Relaxed surfaces of ScRuGe (P-62m)

Miller indices refer to the conventional cell with roughly a = 7.0 Å, c = 3.5 Å. A slab's termination, or an adsorbate's site, needn't be the most stable one. Unless it was free, the lattice is the bulk crystal's, which may come from another functional.

A (11-21) slab (15 Ge, 15 Ru and 15 Sc atoms), relaxed in r2SCAN with the first 13 atoms held:
45
Lattice="7.7699 0 0 -1.5786 7.6078 0 0 0 25.9345" pbc="T T F"
Ge 4.613 5.668 11.128
Ru 6.168 7.579 11.116
Ge 3.844 1.541 12.354
Ge 0.728 4.077 12.354
Sc 6.48 2.24 12.598
Sc 0.877 6.8 12.598
Ru 6.168 5.169 12.973
Ru 3.808 7.089 12.973
Sc 3.364 4.134 13.093
Ru 1.514 1.861 13.569
Ge 6.15 7.557 13.58
Ge 5.381 3.43 14.806
Ge 2.265 5.966 14.806
Ge 5.488 0.321 7.531
Ge -0.8 5.439 7.531
Sc 5.638 3.062 7.77
Sc 1.853 6.142 7.77
Sc 0.486 0.598 7.955
Ru 3.237 1.379 8.32
Ru 0.693 3.449 8.32
Ge 3.11 3.822 8.416
Ru 4.666 5.734 8.657
Ge 6.975 2.109 9.892
Ge 0.648 7.258 9.892
Sc 4.882 0.336 10.194
Sc -0.663 4.848 10.194
Ru 4.638 3.274 10.479
Ru 2.263 5.206 10.479
Sc 1.891 2.324 10.588
Sc 4.055 1.071 15.101
Sc 0.225 4.188 15.101
Ru 6.941 1.392 15.498
Ru -0.048 7.079 15.498
Sc 4.934 6.063 15.627
Ge 1.56 1.917 15.933
Ru 3.137 3.854 16.047
Sc 5.473 3.068 17.495
Sc 1.892 5.982 17.495
Ge 5.441 0.306 17.57
Ge -0.806 5.389 17.57
Ru 3.142 1.386 17.662
Ru 0.719 3.358 17.662
Sc 0.399 0.491 17.909
Ru 4.505 5.536 18.196
Ge 2.968 3.647 18.636

A (10-11) slab (24 Ge, 24 Ru and 24 Sc atoms), relaxed in r2SCAN with the first 26 atoms held:
72
Lattice="7.7699 0 0 1.5375 12.4441 0 0 0 26.893" pbc="T T F"
Ru 6.174 6.001 11.503
Ru 3.057 12.223 11.503
Ge 6.96 3.486 11.746
Ge 3.844 9.708 11.746
Ge 3.075 1.54 12.245
Sc 1.207 5.27 12.245
Ge 7.729 7.762 12.245
Sc 5.861 11.492 12.245
Ge 3.844 5.816 12.745
Ge 8.498 12.038 12.745
Ru 5.417 1.731 12.988
Ru 2.301 7.953 12.988
Sc 0.579 1.849 13.446
Sc 5.232 8.071 13.446
Ru 3.057 3.495 13.745
Ru 7.711 9.717 13.745
Sc 5.861 4.494 14.043
Sc 2.745 10.716 14.043
Ru 3.057 0.549 14.501
Ru 7.711 6.771 14.501
Ge 0.728 4.256 14.744
Ge 5.381 10.478 14.744
Ge 4.613 2.31 15.244
Sc 2.745 6.04 15.244
Ge 1.496 8.532 15.244
Sc 7.398 12.262 15.244
Sc 5.731 0.182 7.471
Ru 7.57 1.86 8.107
Sc 2.563 2.866 8.208
Ru 4.578 8.177 8.165
Sc 7.219 9.146 8.184
Ge 5.281 2.742 8.449
Ge 2.173 8.885 8.568
Ru 9.151 11.307 8.641
Ru 4.592 5.121 8.778
Ge 1.593 0.539 9.093
Ge 6.327 6.796 9.117
Sc 4.331 10.534 9.222
Sc 7.41 4.316 9.268
Ge 2.216 5.189 9.479
Ge 6.888 11.293 9.766
Ru 3.858 0.978 9.939
Ru 8.557 7.213 10.002
Sc 6.838 1.096 10.437
Sc 3.739 7.324 10.428
Ru 1.505 2.684 10.675
Ru 6.137 8.911 10.711
Sc 4.278 3.73 10.963
Sc 8.958 9.952 11.024
Ge 0.728 0.335 15.714
Ge 5.402 6.585 15.727
Ru 6.978 2.51 16.015
Ru 3.88 8.715 16.052
Sc 2.073 2.633 16.393
Sc 6.783 8.915 16.458
Ru 4.558 4.285 16.703
Ru 1.55 10.483 16.841
Sc 7.394 5.245 17.065
Sc 4.315 11.497 17.072
Ru 4.573 1.339 17.477
Ru 1.55 7.551 17.536
Ge 2.313 5.004 17.818
Ge 6.926 11.411 17.969
Sc 7.45 0.812 18.151
Sc 4.376 6.784 18.188
Ge 5.988 3.172 18.337
Ge 3.191 9.285 18.386
Ru 0.73 3.146 18.614
Ru 5.603 9.417 18.685
Ge 7.005 7.368 18.753
Ge 2.748 1.887 18.932
Sc 8.409 9.563 19.207

A (0001) slab (9 Ge, 9 Ru and 9 Sc atoms), relaxed in r2SCAN with the first 9 atoms held:
27
Lattice="6.9588 0 0 -3.4794 6.0265 0 0 0 23.5409" pbc="T T F"
Ge 0 0 10.906
Sc 2.788 0 10.906
Sc -1.394 2.414 10.906
Sc 2.086 3.612 10.906
Ru 5.202 0 12.635
Ru 0.878 1.521 12.635
Ge 3.479 2.009 12.635
Ge 0 4.018 12.635
Ru -2.601 4.505 12.635
Ge 0 0 7.216
Sc 2.681 0 7.52
Sc -1.341 2.322 7.52
Sc 2.139 3.704 7.52
Ge 3.479 2.009 9.036
Ge 0 4.018 9.036
Ru 5.265 0 9.114
Ru 0.847 1.467 9.114
Ru -2.632 4.559 9.114
Sc 2.782 0 14.343
Sc -1.391 2.409 14.343
Sc 2.089 3.618 14.343
Ge 0 0 14.488
Ru 4.902 0 15.835
Ru 1.029 1.782 15.835
Ru -2.451 4.245 15.835
Ge 3.479 2.009 16.24
Ge 0 4.018 16.24

A (20-21) slab (15 Ge, 15 Ru and 15 Sc atoms), relaxed in r2SCAN with the first 16 atoms held:
45
Lattice="6.9588 0 0 3.4794 9.1708 0 0 0 25.5725" pbc="T T F"
Ru 7.837 7.513 10.846
Ru 7.837 2.908 10.868
Sc 2.788 5.211 10.857
Ge 6.959 5.211 10.857
Ge 3.479 2.588 11.235
Sc 2.086 0.231 11.309
Ru 5.202 6.513 11.993
Ge 6.959 1.268 12.75
Sc 5.565 3.624 12.677
Ru 4.358 0.947 13.117
Ru 7.837 5.514 13.139
Ge 6.959 7.816 13.128
Sc 9.746 7.816 13.128
Ge 3.479 5.193 13.507
Sc 2.086 2.837 13.58
Ru 5.202 9.119 14.264
Ru 5.197 1.201 7.853
Sc 9.273 7.843 8.096
Ge 3.442 5.308 8.15
Ge 7.031 2.755 8.357
Sc 2.856 2.645 8.624
Ru 8.021 4.932 8.726
Ge 6.84 9.082 8.781
Ru 0.894 0.436 8.884
Sc 5.61 6.665 9.023
Ru 5.202 3.897 9.701
Sc 5.57 1.055 10.353
Ge 3.521 7.812 10.477
Ge 6.979 3.858 14.996
Sc 5.582 6.228 14.983
Ge 3.467 1.306 15.349
Sc 6.214 1.274 15.388
Ru 4.361 3.639 15.405
Ru 7.86 8.163 15.476
Ge 3.523 7.84 15.78
Sc 2.066 5.448 15.93
Ru 1.712 2.554 16.512
Sc 5.618 8.998 17.22
Ru 4.346 6.046 17.371
Ru 4.51 1.595 17.51
Ge 6.819 6.579 17.471
Sc 6.2 3.849 17.586
Ge 3.372 3.812 17.803
Sc 9.112 8.016 18.037
Ge 6.936 1.243 18.083
